Relaxed structures: Y3Ta on amorphous SiO2

The learned potential PET-MAD made the oxide and the electrode by melting and quenching. DFT then relaxed the atoms toward forces of 0.1 eV/Å.

A periodic stack of oxide and electrode (O68Si34Ta10Y31), relaxed in r2SCAN:
143
Lattice="10.5 0 0 0 10.5 0 0 0 26.7656" pbc="T T T"
O 0.263 4.998 0.113
Si 7.07 8.869 0.142
O 2.049 6.89 0.519
O 6.762 7.329 0.584
O 5.315 5.057 0.953
Si 3.075 8.058 0.976
Si 4.959 3.5 1.208
O 6.367 2.722 1.44
O 9.013 3.461 1.369
O 7.147 9.825 1.43
Si 10.421 4.264 1.505
Si 5.741 6.505 1.535
O 4.397 7.403 1.644
O 1.192 3.325 1.835
O 2.411 9.013 2.086
Si 7.783 2.833 2.229
O 3.861 3.352 2.412
O 2.383 1.132 2.485
O 8.25 1.36 2.688
Si 2.385 2.724 2.739
O 10.234 5.344 2.693
Si 7.674 10.354 2.844
O 6.506 6.234 2.95
Si 2.209 10.178 3.172
O 8.805 9.323 3.334
O 7.473 3.776 3.51
O 0.751 10.013 3.831
O 6.463 10.396 3.917
Si 7.131 5.245 4.078
O 0.023 7.486 4.147
Si 10.1 5.936 4.186
O 2.054 3.058 4.292
Si 10.065 9.025 4.295
O 3.303 10.091 4.357
O 8.537 5.818 4.672
O 4.322 7.158 4.869
O 5.962 5.061 5.222
O 0.652 5.156 5.155
Si 1.827 4.093 5.507
Si 6.36 10.396 5.533
Si 4.573 5.747 5.674
O 3.281 4.818 5.765
O 9.652 9.27 5.827
Si 3.515 0.036 5.898
O 5.009 0.696 5.978
O 6.135 8.832 6.015
O 7.691 0.501 6.18
Si 4.734 8.06 6.186
O 10.224 1.244 6.448
O 2.37 0.943 6.491
Si 9.161 0.03 6.743
O 3.616 9.095 6.711
O 1.414 3.312 6.879
O 4.823 6.648 7.112
Si 1.091 1.649 7.305
O 9.085 10.107 8.276
Y 1.41 3.683 9.4
Y 4.347 6.559 9.46
Y 10.14 0.591 9.848
Y 8.124 4.537 10.108
Y 3.444 10.343 10.477
Y 7.218 8.267 10.638
Y 4.828 3.299 10.71
Y 0.912 7.809 10.698
Y 6.721 0.882 11.94
Ta 6.051 5.869 12.019
Ta 2.47 2.264 12.154
Y 9.983 2.842 12.272
Y 2.429 5.266 12.325
Ta 4.382 7.941 12.32
Ta 1.137 0.108 12.561
Y 9.174 6.239 12.873
Ta 7.366 3.776 12.996
Ta 9.473 9.219 13.039
Ta 1.588 8.14 13.481
Ta 6.825 8.574 13.608
Y 3.905 0.054 13.989
Y 4.728 3.352 14.125
Y 8.224 0.958 14.645
Y 1.488 2.879 14.986
Y 6.655 5.882 15.172
Y 3.605 7.169 15.286
Ta 8.611 8.556 15.731
Y 0.831 10.009 15.888
Y 0.449 6.42 16.037
Y 8.946 3.641 16.282
Y 5.914 9.506 16.645
Si 3.321 1.358 16.831
Y 6.013 2.335 16.999
Ta 8.65 0.536 17.461
Y 3.502 4.481 17.63
Y 7.375 6.488 18.306
Y 0.836 1.953 18.453
Y 3.114 9.536 18.57
Y 10.029 8.823 18.981
O 9.326 6.819 19.59
Y 7.389 2.887 19.799
O 7.655 5.021 20.001
Y 7.12 9.945 20.006
O 2.472 0.529 20.188
Y 4.201 2.091 20.162
Si 8.956 5.707 20.683
O 0.455 2.038 20.862
O 10.178 4.627 20.947
O 9.071 9.23 21.097
Si 1.542 0.91 21.441
O 5.589 3.148 21.573
Si 10.156 3.212 21.72
O 8.616 2.778 21.823
O 8.49 6.266 22.128
O 0.82 10.171 22.158
Si 7.81 1.301 22.326
O 2.509 1.84 22.396
Si 9.754 9.7 22.475
O 3.229 6.979 22.642
O 6.077 7.165 22.838
O 2.72 4.426 22.97
O 9.034 0.512 23.094
Si 6.008 3.266 23.135
O 0.4 3.228 23.159
Si 7.332 6.173 23.247
Si 1.991 3.049 23.401
O 6.947 2.002 23.54
O 6.766 4.681 23.456
Si 4.608 7.388 23.473
O 9.761 8.595 23.661
Si 2.899 5.813 23.776
O 4.425 8.904 23.979
O 4.76 3.106 24.163
O 4.296 6.192 24.59
O 8.048 6.765 24.58
O 1.68 5.886 24.816
O 2.353 2.628 24.908
Si 9.134 7.913 24.986
O 4.094 0.695 25.182
Si 3.918 2.286 25.254
Si 4.435 9.65 25.417
O 10.354 7.356 25.866
O 8.398 8.939 25.999
O 5.903 9.48 26.005
Si 0.981 6.287 26.226
O 3.389 8.958 26.432
O 4.233 2.841 26.712

A periodic stack of oxide and electrode (O68Si34Ta10Y31), relaxed in r2SCAN:
143
Lattice="10.5 0 0 0 10.5 0 0 0 27.1749" pbc="T T T"
O 4.572 2.369 0.181
O 2.414 1.145 1.09
Si 8.9 8.367 1.184
O 7.526 9.23 1.219
Si 6.054 9.882 1.259
Si 5.175 2.347 1.678
O 9.044 6.808 1.668
O 5.992 0.938 1.827
O 5.797 3.83 2.116
O 5.233 8.861 2.193
O 9.829 8.969 2.354
O 0.269 0.706 2.486
Si 1.705 1.427 2.52
O 3.928 2.62 2.755
O 1.246 2.942 2.843
O 1.094 6.629 2.817
O 3.464 5.354 2.892
Si 9.982 6.363 2.957
Si 4.498 4.135 3.136
O 9.858 4.761 3.055
Si 9.953 10.173 3.394
O 3.223 7.949 3.491
Si 2.494 6.498 3.617
Si 4.76 8.391 3.636
O 2.534 0.635 3.703
O 8.494 0.271 3.828
Si 0.141 3.604 3.853
O 9.435 2.628 4.304
O 9.465 7.047 4.333
O 5.518 7.148 4.383
O 5.087 9.65 4.629
O 4.986 4.217 4.667
O 0.18 9.849 4.816
Si 8.482 1.498 4.894
O 1.064 4.042 5.095
O 6.931 1.893 5.168
O 2.348 6.21 5.206
Si 2.805 0.854 5.257
O 4.132 1.794 5.438
Si 8.956 6.738 5.85
Si 5.985 7.117 5.951
O 7.518 7.52 6.016
O 1.452 1.275 6.059
Si 5.626 1.8 6.107
Si 4.77 4.415 6.246
O 8.819 5.173 6.156
Si 4.799 9.665 6.228
Si 0.192 0.067 6.325
O 9.226 1.015 6.296
Si 1.724 5.038 6.254
O 3.22 10.074 6.258
O 5.58 5.734 6.672
O 3.24 4.345 6.758
O 5.127 8.222 6.834
O 5.679 0.369 6.918
O 5.583 3.171 7.008
O 9.889 7.307 7.054
Y 9.802 5.116 8.058
Y 2.437 0.799 8.443
Y 9.233 1.379 8.698
Y 0.137 8.498 8.716
Y 2.417 4.328 9.347
Y 6.045 3.571 9.471
Y 3.879 7.425 9.897
Y 5.767 0.08 10.103
Ta 1.074 1.985 10.847
Y 7.684 7.246 10.965
Ta 3.659 2.125 11.075
Y 9.13 3.704 11.107
Y 2.28 9.716 11.408
Y 0.629 6.683 11.637
Y 9.396 0.018 11.794
Y 4.913 5.037 12.304
Y 6.339 2.045 12.908
Y 5.083 8.935 13.081
Y 1.698 3.957 13.371
Y 8.765 5.347 13.866
Ta 2.884 6.818 13.925
Ta 0.882 8.675 14.143
Y 2.785 0.918 14.195
Y 8.161 8.929 14.433
Y 9.298 1.775 14.907
Ta 4.385 3.245 15.117
Y 5.914 6.464 15.326
Ta 6.033 0.841 15.62
Ta 0.853 6.533 15.751
Ta 6.755 3.481 16.169
Y 3.51 8.854 16.165
Ta 8.783 6.908 16.54
Ta 9.307 4.365 16.749
Y 1.445 3.119 16.851
Y 0.114 9.565 16.924
Y 3.531 5.5 17.1
Y 6.898 9.039 17.747
Y 4.585 1.866 17.863
Y 8.342 1.804 18.361
Y 7.081 5.38 18.632
Y 0.223 6.427 18.75
O 7.428 0.078 19.572
Si 10.435 9.909 19.91
O 10.166 1.05 20.449
O 6.612 8.331 20.474
O 1.384 9.586 20.726
Si 7.682 9.607 20.827
O 9.242 9.162 20.901
O 4.804 6.425 21.125
O 2.249 7.11 21.096
O 4.04 8.966 21.201
Si 5.324 7.966 21.414
Si 2.435 8.707 21.514
O 0.468 3.232 21.677
O 2.738 4.625 21.71
Si 3.343 6.112 21.814
Si 10.477 1.692 21.892
O 7.213 10.12 22.313
Si 1.413 4.194 22.564
O 1.016 0.879 22.906
O 9.265 1.541 23.028
O 5.84 8.065 22.953
O 0.611 5.535 23.063
O 2.237 8.77 23.136
O 3.532 6.546 23.374
Si 6.599 9.352 23.607
O 1.893 3.428 23.899
Si 10.355 0.856 24.087
Si 2.824 7.734 24.25
O 5.514 10.267 24.395
Si 0.405 6.079 24.603
O 9.664 7.125 24.639
O 7.7 8.847 24.684
O 10.066 9.888 24.69
O 1.671 6.974 25.092
Si 9.213 8.592 25.208
O 0.148 1.951 25.261
Si 1.095 3.282 25.306
O 3.762 8.533 25.292
O 0.301 4.708 25.51
Si 4.495 9.948 25.624
O 3.378 0.618 25.831
O 2.204 3.001 26.434
O 9.376 8.513 26.816
Si 3.115 1.774 26.949
O 5.373 9.836 26.975
